Relaxed structures: Pnnm PtGe2(010) on P42/mnm MoO2(101)

5 cells of PtGe2(010) on 3 of MoO2(101), with [100] along [10-1]; the film is strained by +0.3% and −2.6% in the plane and +1.2% along its normal. The learned potential PET-MAD placed the film on the substrate, for up to three pairs of terminations. DFT then relaxed up to 6 Å on each side of the interface, with the rest of the substrate held and the rest of the film rigid, and the same atoms of each slab alone.

The interface (40 Ge, 30 Mo, 60 O and 20 Pt atoms), relaxed in r2SCAN+rVV10:
150
Lattice="0 5.6079 0 -14.7359 0 0 0 0 38.4" pbc="T T F"
O -13.614 1.42 7.455
O -8.702 1.42 7.455
O -3.791 1.42 7.455
O -13.398 4.228 7.456
O -8.486 4.228 7.456
O -3.574 4.228 7.456
Mo -12.435 2.648 8.193
Mo -7.523 2.648 8.193
Mo -2.611 2.648 8.193
Mo -14.575 5.453 8.193
Mo -9.663 5.453 8.193
Mo -4.751 5.453 8.193
O -11.18 1.129 8.654
O -6.268 1.129 8.654
O -1.356 1.129 8.654
O -10.923 3.932 8.652
O -6.011 3.932 8.652
O -1.099 3.932 8.652
O -13.655 0.258 9.807
O -8.743 0.258 9.807
O -3.831 0.258 9.807
O -13.36 3.062 9.804
O -8.448 3.062 9.804
O -3.536 3.062 9.804
Mo -12.216 1.494 10.367
Mo -7.304 1.494 10.367
Mo -2.392 1.494 10.367
Mo -9.886 4.297 10.363
Mo -4.974 4.297 10.363
Mo -0.062 4.297 10.363
O -10.812 2.633 11.124
O -5.9 2.633 11.124
O -0.988 2.633 11.124
O -11.289 5.438 11.125
O -6.377 5.438 11.125
O -1.465 5.438 11.125
O -13.261 1.468 12.153
O -8.349 1.468 12.153
O -3.437 1.468 12.153
O -13.751 4.268 12.155
O -8.839 4.268 12.155
O -3.927 4.268 12.155
Mo -9.824 2.611 12.899
Mo -4.912 2.611 12.899
Mo 0 2.611 12.899
Mo -12.28 5.415 12.899
Mo -7.368 5.415 12.899
Mo -2.456 5.415 12.899
O -6.313 3.825 13.448
O -10.888 1.029 13.456
O -5.968 1.026 13.455
O -1.065 1.037 13.471
O -11.219 3.832 13.467
O -1.384 3.835 13.461
O -13.327 0.248 14.544
O -8.419 0.231 14.532
O -3.499 0.245 14.539
O -8.771 3.038 14.529
O -13.678 3.056 14.542
O -3.856 3.053 14.536
Mo -9.853 1.47 15.1
Mo -4.934 1.474 15.098
Mo -0.036 1.498 15.115
Mo -7.346 4.248 15.087
Mo -12.243 4.277 15.102
Mo -2.421 4.264 15.088
O -11.329 2.585 15.85
O -6.429 2.568 15.811
O -10.747 5.371 15.828
O -5.835 5.351 15.774
O -0.937 5.408 15.849
O -1.499 2.614 15.852
O -8.884 1.437 16.857
O -13.796 1.477 16.899
O -3.925 1.503 16.88
O -8.322 4.19 16.9
O -3.378 4.258 16.945
O -13.234 4.23 16.958
Mo -4.954 5.121 17.581
Mo -0.051 5.129 17.624
Mo -12.294 2.435 17.66
Mo -7.36 2.37 17.677
Mo -2.533 2.453 17.739
Mo -9.806 5.167 17.658
O -6.264 0.938 17.874
O -11.229 0.922 18.042
O -1.558 0.824 18.134
O -10.833 3.748 18.099
O -6.019 3.748 18.064
O -1.036 3.697 18.184
Ge -8.27 0.633 19.691
Ge -13.895 0.679 19.796
Ge -5.019 0.677 19.927
Ge -10.877 0.702 19.998
Ge -1.962 0.749 20.015
Pt -3.526 2.593 20.42
Pt -12.417 2.543 20.55
Pt -6.647 2.453 20.579
Pt -9.433 2.602 20.747
Pt -0.493 2.579 20.77
Ge -5.106 4.295 21.439
Ge -7.959 4.487 21.412
Ge -10.981 4.344 21.506
Ge -2.101 4.348 21.457
Ge -13.818 4.482 21.454
Ge -12.419 1.695 22.939
Ge -6.501 1.673 22.918
Ge -3.599 1.678 22.859
Ge -9.442 1.684 23.024
Ge -0.615 1.685 23.032
Pt -10.939 5.418 23.738
Pt -7.956 5.417 23.743
Pt -5.044 5.373 23.731
Pt -2.128 5.422 23.709
Pt -13.866 5.413 23.761
Ge -3.561 3.517 24.535
Ge -12.407 3.544 24.57
Ge -6.524 3.525 24.552
Ge -9.446 3.581 24.581
Ge -0.628 3.588 24.581
Ge -13.881 0.766 26.042
Ge -10.933 0.766 26.042
Ge -7.986 0.766 26.042
Ge -5.039 0.766 26.042
Ge -2.092 0.766 26.042
Pt -12.408 2.615 26.882
Pt -9.461 2.615 26.882
Pt -6.514 2.615 26.882
Pt -3.567 2.615 26.882
Pt -0.62 2.615 26.882
Ge -13.88 4.504 27.666
Ge -10.933 4.504 27.666
Ge -7.986 4.504 27.666
Ge -5.038 4.504 27.666
Ge -2.091 4.504 27.666
Ge -12.405 1.689 29.232
Ge -9.458 1.689 29.232
Ge -6.511 1.689 29.232
Ge -3.563 1.689 29.232
Ge -0.616 1.689 29.232
Pt -13.883 5.38 29.939
Pt -10.936 5.38 29.939
Pt -7.989 5.38 29.939
Pt -5.041 5.38 29.939
Pt -2.094 5.38 29.939
Ge -12.409 3.545 30.922
Ge -9.462 3.545 30.922
Ge -6.515 3.545 30.922
Ge -3.568 3.545 30.922
Ge -0.62 3.545 30.922

The strained slab of Pnnm PtGe2(010) alone (40 Ge and 20 Pt atoms), relaxed in r2SCAN+rVV10:
60
Lattice="0 5.6079 0 -14.7359 0 0 0 0 25.6" pbc="T T F"
Ge -13.899 0.693 7.239
Ge -11.006 0.692 7.24
Ge -8.254 0.723 7.197
Ge -1.914 0.723 7.198
Ge -5.085 0.9 8.024
Pt -12.453 2.53 8.227
Pt -9.678 2.545 8.275
Pt -6.92 2.522 8.29
Pt -3.249 2.522 8.289
Pt -0.491 2.546 8.275
Ge -5.085 4.139 8.92
Ge -13.88 4.511 8.937
Ge -11.025 4.51 8.937
Ge -8.182 4.527 8.928
Ge -1.987 4.527 8.927
Ge -12.454 1.677 10.51
Ge -9.527 1.678 10.533
Ge -0.644 1.679 10.533
Ge -6.595 1.661 10.551
Ge -3.576 1.661 10.551
Pt -5.086 5.377 11.207
Pt -13.911 5.407 11.287
Pt -10.997 5.407 11.287
Pt -8.064 5.4 11.289
Pt -2.107 5.4 11.289
Ge -12.454 3.546 12.121
Ge -9.52 3.552 12.128
Ge -6.57 3.559 12.115
Ge -3.602 3.559 12.115
Ge -0.652 3.552 12.128
Ge -13.927 0.749 13.595
Ge -10.979 0.749 13.595
Ge -8.032 0.749 13.595
Ge -5.085 0.749 13.595
Ge -2.138 0.749 13.595
Pt -12.454 2.598 14.435
Pt -9.507 2.598 14.435
Pt -6.56 2.598 14.435
Pt -3.613 2.598 14.435
Pt -0.666 2.598 14.435
Ge -13.926 4.487 15.219
Ge -10.979 4.487 15.219
Ge -8.032 4.487 15.219
Ge -5.084 4.487 15.219
Ge -2.137 4.487 15.219
Ge -12.451 1.672 16.785
Ge -9.504 1.672 16.785
Ge -6.557 1.672 16.785
Ge -3.61 1.672 16.785
Ge -0.662 1.672 16.785
Pt -13.929 5.363 17.492
Pt -10.982 5.363 17.492
Pt -8.035 5.363 17.492
Pt -5.087 5.363 17.492
Pt -2.14 5.363 17.492
Ge -12.455 3.528 18.475
Ge -9.508 3.528 18.475
Ge -6.561 3.528 18.475
Ge -3.614 3.528 18.475
Ge -0.666 3.528 18.475
